Relaxed structures: KBeP

In KBeP, every P atom was replaced by As or Sb. Each began in the structure of KBeP, and the atoms and the lattice relaxed within its symmetry.

KBeP (P-6m2), relaxed in PBEsol (VASP):
{"group": "P-6m2", "cell": {"a": 3.72, "c": 5.099}, "sites": [["Be", "1b", 0, 0, 0.5], ["K", "1e", "2/3", "1/3", 0], ["P", "1d", "1/3", "2/3", 0.5]]}

KBeP (P-6m2), relaxed in vdW-DF2 (VASP):
{"group": "P-6m2", "cell": {"a": 3.77, "c": 5.239}, "sites": [["Be", "1b", 0, 0, 0.5], ["K", "1e", "2/3", "1/3", 0], ["P", "1d", "1/3", "2/3", 0.5]]}

KBeP (P-6m2), relaxed in LDA (Quantum ESPRESSO):
{"group": "P-6m2", "cell": {"a": 3.678, "c": 4.991}, "sites": [["Be", "1b", 0, 0, 0.5], ["K", "1e", "2/3", "1/3", 0], ["P", "1d", "1/3", "2/3", 0.5]]}

KBeP (P-6m2), relaxed in HSEsol (VASP):
{"group": "P-6m2", "cell": {"a": 3.711, "c": 5.114}, "sites": [["Be", "1b", 0, 0, 0.5], ["K", "1e", "2/3", "1/3", 0], ["P", "1d", "1/3", "2/3", 0.5]]}

KBeP (P-6m2), relaxed in HSE06 (VASP):
{"group": "P-6m2", "cell": {"a": 3.727, "c": 5.178}, "sites": [["Be", "1b", 0, 0, 0.5], ["K", "1e", "2/3", "1/3", 0], ["P", "1d", "1/3", "2/3", 0.5]]}

KBeAs (P-6m2), relaxed in PBEsol (VASP):
{"group": "P-6m2", "cell": {"a": 3.861, "c": 5.178}, "sites": [["As", "1d", "1/3", "2/3", 0.5], ["Be", "1b", 0, 0, 0.5], ["K", "1e", "2/3", "1/3", 0]]}

KBeAs (P-6m2), relaxed in vdW-DF2 (VASP):
{"group": "P-6m2", "cell": {"a": 3.942, "c": 5.329}, "sites": [["As", "1d", "1/3", "2/3", 0.5], ["Be", "1b", 0, 0, 0.5], ["K", "1e", "2/3", "1/3", 0]]}

KBeAs (P-6m2), relaxed in LDA (Quantum ESPRESSO):
{"group": "P-6m2", "cell": {"a": 3.811, "c": 5.056}, "sites": [["As", "1d", "1/3", "2/3", 0.5], ["Be", "1b", 0, 0, 0.5], ["K", "1e", "2/3", "1/3", 0]]}

KBeAs (P-6m2), relaxed in HSEsol (VASP):
{"group": "P-6m2", "cell": {"a": 3.845, "c": 5.189}, "sites": [["As", "1d", "1/3", "2/3", 0.5], ["Be", "1b", 0, 0, 0.5], ["K", "1e", "2/3", "1/3", 0]]}

KBeAs (P-6m2), relaxed in HSE06 (VASP):
{"group": "P-6m2", "cell": {"a": 3.866, "c": 5.261}, "sites": [["As", "1d", "1/3", "2/3", 0.5], ["Be", "1b", 0, 0, 0.5], ["K", "1e", "2/3", "1/3", 0]]}

KBeSb (P-6m2), relaxed in PBEsol (VASP):
{"group": "P-6m2", "cell": {"a": 4.187, "c": 5.363}, "sites": [["Be", "1b", 0, 0, 0.5], ["K", "1e", "2/3", "1/3", 0], ["Sb", "1d", "1/3", "2/3", 0.5]]}

KBeSb (P-6m2), relaxed in vdW-DF2 (VASP):
{"group": "P-6m2", "cell": {"a": 4.284, "c": 5.517}, "sites": [["Be", "1b", 0, 0, 0.5], ["K", "1e", "2/3", "1/3", 0], ["Sb", "1d", "1/3", "2/3", 0.5]]}

KBeSb (P-6m2), relaxed in LDA (Quantum ESPRESSO):
{"group": "P-6m2", "cell": {"a": 4.131, "c": 5.226}, "sites": [["Be", "1b", 0, 0, 0.5], ["K", "1e", "2/3", "1/3", 0], ["Sb", "1d", "1/3", "2/3", 0.5]]}

KBeSb (P-6m2), relaxed in HSEsol (VASP):
{"group": "P-6m2", "cell": {"a": 4.173, "c": 5.388}, "sites": [["Be", "1b", 0, 0, 0.5], ["K", "1e", "2/3", "1/3", 0], ["Sb", "1d", "1/3", "2/3", 0.5]]}

KBeSb (P-6m2), relaxed in HSE06 (VASP):
{"group": "P-6m2", "cell": {"a": 4.197, "c": 5.469}, "sites": [["Be", "1b", 0, 0, 0.5], ["K", "1e", "2/3", "1/3", 0], ["Sb", "1d", "1/3", "2/3", 0.5]]}

KBeAs (P-6m2), held on the lattice of KBeP, relaxed in r2SCAN (VASP):
{"group": "P-6m2", "cell": {"a": 3.735, "c": 5.162}, "sites": [["As", "1d", "1/3", "2/3", 0.5], ["Be", "1b", 0, 0, 0.5], ["K", "1e", "2/3", "1/3", 0]]}

KBeAs (P-6m2), held on the lattice of KBeP, relaxed in PBEsol (VASP):
{"group": "P-6m2", "cell": {"a": 3.72, "c": 5.099}, "sites": [["As", "1d", "1/3", "2/3", 0.5], ["Be", "1b", 0, 0, 0.5], ["K", "1e", "2/3", "1/3", 0]]}

KBeAs (P-6m2), held on the lattice of KBeP, relaxed in vdW-DF2 (VASP):
{"group": "P-6m2", "cell": {"a": 3.77, "c": 5.239}, "sites": [["As", "1d", "1/3", "2/3", 0.5], ["Be", "1b", 0, 0, 0.5], ["K", "1e", "2/3", "1/3", 0]]}

KBeAs (P-6m2), held on the lattice of KBeP, relaxed in LDA (Quantum ESPRESSO):
{"group": "P-6m2", "cell": {"a": 3.678, "c": 4.992}, "sites": [["As", "1d", "1/3", "2/3", 0.5], ["Be", "1b", 0, 0, 0.5], ["K", "1e", "2/3", "1/3", 0]]}

KBeAs (P-6m2), held on the lattice of KBeP, relaxed in HSEsol (VASP):
{"group": "P-6m2", "cell": {"a": 3.711, "c": 5.114}, "sites": [["As", "1d", "1/3", "2/3", 0.5], ["Be", "1b", 0, 0, 0.5], ["K", "1e", "2/3", "1/3", 0]]}

KBeAs (P-6m2), held on the lattice of KBeP, relaxed in HSE06 (VASP):
{"group": "P-6m2", "cell": {"a": 3.727, "c": 5.178}, "sites": [["As", "1d", "1/3", "2/3", 0.5], ["Be", "1b", 0, 0, 0.5], ["K", "1e", "2/3", "1/3", 0]]}
